Relaxed structures: Pm-3m TiIr3(111) on R-3 MgPSe3(0001)

4 cells of TiIr3(111) on 3 of MgPSe3(0001), with [01-1] along [10-10]; the film is strained by +1.9% and +1.9% in the plane and −0.7% along its normal. The learned potential PET-MAD placed the film on the substrate, for up to three pairs of terminations. DFT then relaxed up to 6 Å on each side of the interface, with the rest of the substrate held and the rest of the film rigid, and the same atoms of each slab alone.

The interface (72 Ir, 18 Mg, 18 P, 54 Se and 24 Ti atoms), relaxed in r2SCAN+rVV10:
186
Lattice="0 11.0709 0 -9.5877 -5.5354 0 0 0 43.2" pbc="T T F"
Se -8.503 -3.698 6.631
Se -5.344 -1.861 6.632
Se -8.533 0.018 6.632
Se -2.141 0.018 6.632
Se -5.307 1.837 6.631
Se -8.54 3.675 6.632
Se -2.148 3.675 6.632
Se -5.337 5.553 6.632
Se -2.111 7.373 6.631
P -6.393 -3.691 7.234
P -3.197 1.844 7.234
P -0.001 7.38 7.234
Mg -3.2 -1.844 8.338
Mg -6.395 3.691 8.338
Mg -0.004 3.691 8.338
Mg -6.395 0.001 8.356
Mg -0.004 0.001 8.356
Mg -3.2 5.537 8.356
P -6.393 -3.688 9.448
P -3.197 1.847 9.448
P -0.001 7.382 9.448
Se -7.456 -1.867 10.053
Se -4.244 0.017 10.053
Se -7.48 1.856 10.056
Se -1.088 1.856 10.056
Se -4.26 3.669 10.053
Se -7.44 5.552 10.053
Se -1.048 5.552 10.053
Se -4.284 7.391 10.056
Se -1.065 9.204 10.053
Se -8.553 -3.698 13.34
Se -5.318 -1.815 13.34
Se -8.501 -0.022 13.34
Se -2.109 -0.022 13.34
Se -5.357 1.837 13.34
Se -8.514 3.72 13.34
Se -2.122 3.72 13.34
Se -5.305 5.513 13.34
Se -2.161 7.373 13.34
P -6.392 0 13.944
P 0 0 13.944
P -3.196 5.535 13.944
Mg -6.392 -3.69 15.027
Mg -3.196 1.845 15.027
Mg 0 7.381 15.027
Mg -3.196 -1.845 15.077
Mg -6.392 3.69 15.077
Mg 0 3.69 15.077
P -6.392 0 16.16
P 0 0 16.16
P -3.196 5.535 16.16
Se -7.427 -1.837 16.764
Se -4.283 0.022 16.764
Se -7.465 1.815 16.764
Se -1.073 1.815 16.764
Se -4.231 3.698 16.764
Se -7.479 5.558 16.764
Se -1.087 5.558 16.764
Se -4.269 7.351 16.764
Se -1.035 9.234 16.764
Se -5.393 5.413 19.934
Se -8.635 -3.586 19.971
Se -5.043 -1.794 19.951
Se -8.564 -0.046 19.98
Se -2.08 3.708 20.044
Se -2.017 7.512 19.999
Se -5.315 1.912 20.082
Se -1.996 0.013 20.195
Se -8.459 3.688 20.189
P -0.013 3.748 20.908
P -3.012 9.253 20.909
P -6.376 3.665 20.952
Mg -6.388 -3.633 21.241
Mg -6.344 -0.098 21.443
Mg -3.268 5.613 21.38
Mg -3.142 1.907 21.614
Mg -9.434 -5.424 21.727
Mg -9.516 1.771 21.661
Se -7.222 -2.002 23.231
Se -7.239 5.873 23.221
Se -4.535 7.414 23.204
Se -4.285 0.114 23.346
Se -7.414 1.374 23.32
Se -1.528 5.888 23.26
P -3.174 9.184 23.426
P -6.509 3.638 23.498
Se -4.193 3.629 23.514
P -9.509 -1.452 23.579
Se -1.089 1.914 23.581
Se -0.412 9.246 23.712
Ir -2.185 9.011 25.505
Ir -6.914 -2.014 25.679
Ir -9.293 -0.734 25.72
Ir -6.968 0.745 25.673
Ir -2.113 0.751 25.7
Ir -4.495 2.15 25.676
Ir -2.107 3.48 25.744
Ir -6.976 6.207 25.702
Ir -2.077 6.214 25.652
Ir -4.511 7.602 25.678
Ti -9.259 -3.48 25.808
Ti -4.578 -0.631 25.811
Ti -9.312 2.087 25.752
Ir -6.913 3.519 25.751
Ir -9.335 4.857 25.773
Ti -4.53 4.899 25.799
Ti -6.099 -3.432 27.794
Ir -3.723 -2.037 27.818
Ti -1.33 -0.664 27.847
Ir -3.729 0.714 27.837
Ti -6.1 2.103 27.838
Ir -3.729 3.511 27.847
Ir -3.691 6.261 27.845
Ir -1.313 7.644 27.816
Ir -8.508 -4.812 27.888
Ir -8.486 -2.079 27.877
Ir -6.112 -0.64 27.852
Ir -8.51 0.721 27.867
Ir -1.298 2.09 27.859
Ir -8.521 3.465 27.885
Ir -6.089 4.903 27.887
Ti -1.318 4.864 27.855
Ir -5.303 -2.038 30.05
Ir -0.525 6.262 30.045
Ir -7.704 -3.422 30.071
Ti -7.711 -0.654 30.104
Ir -2.917 -0.66 30.053
Ir -5.307 0.734 30.06
Ir -0.521 0.723 30.058
Ir -7.706 2.113 30.064
Ti -2.919 2.107 30.106
Ir -5.308 3.501 30.059
Ir -0.52 3.487 30.058
Ti -7.71 4.871 30.114
Ir -2.913 4.869 30.058
Ir -5.305 6.265 30.058
Ti -2.916 7.65 30.088
Ir -0.533 9.027 30.055
Ti -9.304 -3.42 32.256
Ir -6.907 -2.036 32.256
Ir -9.304 -0.652 32.256
Ti -4.51 -0.652 32.256
Ir -6.907 0.732 32.256
Ir -2.113 0.732 32.256
Ti -9.304 2.115 32.256
Ir -4.51 2.115 32.256
Ir -6.907 3.499 32.256
Ir -2.113 3.499 32.256
Ir -9.304 4.883 32.256
Ti -4.51 4.883 32.256
Ir -6.907 6.267 32.256
Ir -2.113 6.267 32.256
Ir -4.51 7.651 32.256
Ir -2.113 9.035 32.256
Ir -8.505 -4.803 34.466
Ti -6.115 -3.423 34.522
Ir -8.505 -2.035 34.465
Ir -3.712 -2.035 34.466
Ir -6.105 -0.651 34.464
Ti -1.321 -0.656 34.522
Ir -8.505 0.733 34.466
Ir -3.711 0.732 34.465
Ti -6.115 2.112 34.522
Ir -1.311 2.116 34.464
Ir -8.505 3.5 34.465
Ir -3.712 3.5 34.466
Ir -6.105 4.884 34.464
Ti -1.321 4.88 34.522
Ir -3.711 6.268 34.465
Ir -1.311 7.652 34.464
Ti -7.7 -0.65 36.517
Ti -2.906 2.117 36.517
Ti -7.7 4.885 36.517
Ti -2.906 7.653 36.517
Ir -7.681 -3.423 36.608
Ir -5.32 -2.062 36.608
Ir -2.887 -0.655 36.608
Ir -0.526 0.706 36.608
Ir -5.32 0.754 36.608
Ir -7.681 2.113 36.608
Ir -5.32 3.474 36.608
Ir -0.526 3.522 36.608
Ir -2.887 4.88 36.608
Ir -0.526 6.242 36.608
Ir -5.32 6.29 36.608
Ir -0.526 9.057 36.608

The strained slab of Pm-3m TiIr3(111) alone (72 Ir and 24 Ti atoms), relaxed in r2SCAN+rVV10:
96
Lattice="0 11.0709 0 -9.5877 -5.5354 0 0 0 24" pbc="T T F"
Ti -9.286 -3.406 6.614
Ir -6.87 -2.052 6.576
Ir -9.326 -0.635 6.576
Ti -4.493 -0.638 6.614
Ir -2.076 0.716 6.576
Ir -6.876 0.769 6.574
Ti -9.286 2.129 6.614
Ir -4.532 2.132 6.576
Ir -6.87 3.483 6.576
Ir -2.083 3.537 6.574
Ir -9.326 4.9 6.576
Ti -4.493 4.897 6.614
Ir -6.876 6.305 6.574
Ir -2.076 6.251 6.576
Ir -4.532 7.668 6.576
Ir -2.083 9.073 6.574
Ir -8.496 -4.772 8.698
Ti -6.088 -3.398 8.685
Ir -8.494 -2.03 8.695
Ir -3.702 -2.004 8.698
Ir -6.072 -0.635 8.698
Ti -1.294 -0.631 8.685
Ir -3.7 0.737 8.695
Ir -8.496 0.763 8.698
Ti -6.088 2.137 8.685
Ir -1.278 2.132 8.698
Ir -8.494 3.505 8.695
Ir -3.702 3.531 8.698
Ir -6.072 4.9 8.698
Ti -1.294 4.905 8.685
Ir -3.7 6.273 8.695
Ir -1.278 7.668 8.698
Ir -7.688 -3.4 10.898
Ir -5.288 -2.013 10.896
Ti -7.685 -0.63 10.942
Ir -2.894 -0.633 10.898
Ir -5.289 0.75 10.898
Ir -0.494 0.755 10.896
Ir -7.688 2.135 10.898
Ti -2.892 2.138 10.942
Ir -5.288 3.523 10.896
Ir -0.495 3.517 10.898
Ti -7.685 4.906 10.942
Ir -2.894 4.903 10.898
Ir -5.289 6.285 10.898
Ir -0.494 6.291 10.896
Ti -2.892 7.674 10.942
Ir -0.495 9.053 10.898
Ti -9.283 -3.397 13.097
Ir -6.886 -2.013 13.097
Ir -9.283 -0.629 13.097
Ti -4.489 -0.629 13.097
Ir -6.886 0.755 13.097
Ir -2.092 0.755 13.097
Ti -9.283 2.139 13.097
Ir -4.489 2.139 13.097
Ir -6.886 3.522 13.097
Ir -2.092 3.522 13.097
Ir -9.283 4.906 13.097
Ti -4.489 4.906 13.097
Ir -6.886 6.29 13.097
Ir -2.092 6.29 13.097
Ir -4.489 7.674 13.097
Ir -2.092 9.058 13.097
Ir -8.484 -4.78 15.306
Ir -8.484 -2.012 15.306
Ir -3.69 -2.012 15.306
Ir -6.084 -0.628 15.305
Ir -8.484 0.756 15.306
Ir -3.69 0.755 15.306
Ir -1.29 2.139 15.305
Ir -8.484 3.523 15.306
Ir -3.69 3.523 15.306
Ir -6.084 4.907 15.305
Ir -3.69 6.291 15.306
Ir -1.29 7.675 15.305
Ti -6.094 -3.4 15.362
Ti -1.3 -0.633 15.362
Ti -6.094 2.135 15.362
Ti -1.3 4.903 15.362
Ir -7.66 -3.4 17.449
Ir -5.299 -2.038 17.449
Ti -7.679 -0.627 17.358
Ir -2.866 -0.632 17.449
Ir -0.505 0.729 17.449
Ir -5.299 0.777 17.449
Ir -7.66 2.136 17.449
Ti -2.885 2.14 17.358
Ir -5.299 3.497 17.449
Ir -0.505 3.545 17.449
Ti -7.679 4.908 17.358
Ir -2.866 4.903 17.449
Ir -5.299 6.313 17.449
Ir -0.505 6.265 17.449
Ti -2.885 7.676 17.358
Ir -0.505 9.08 17.449
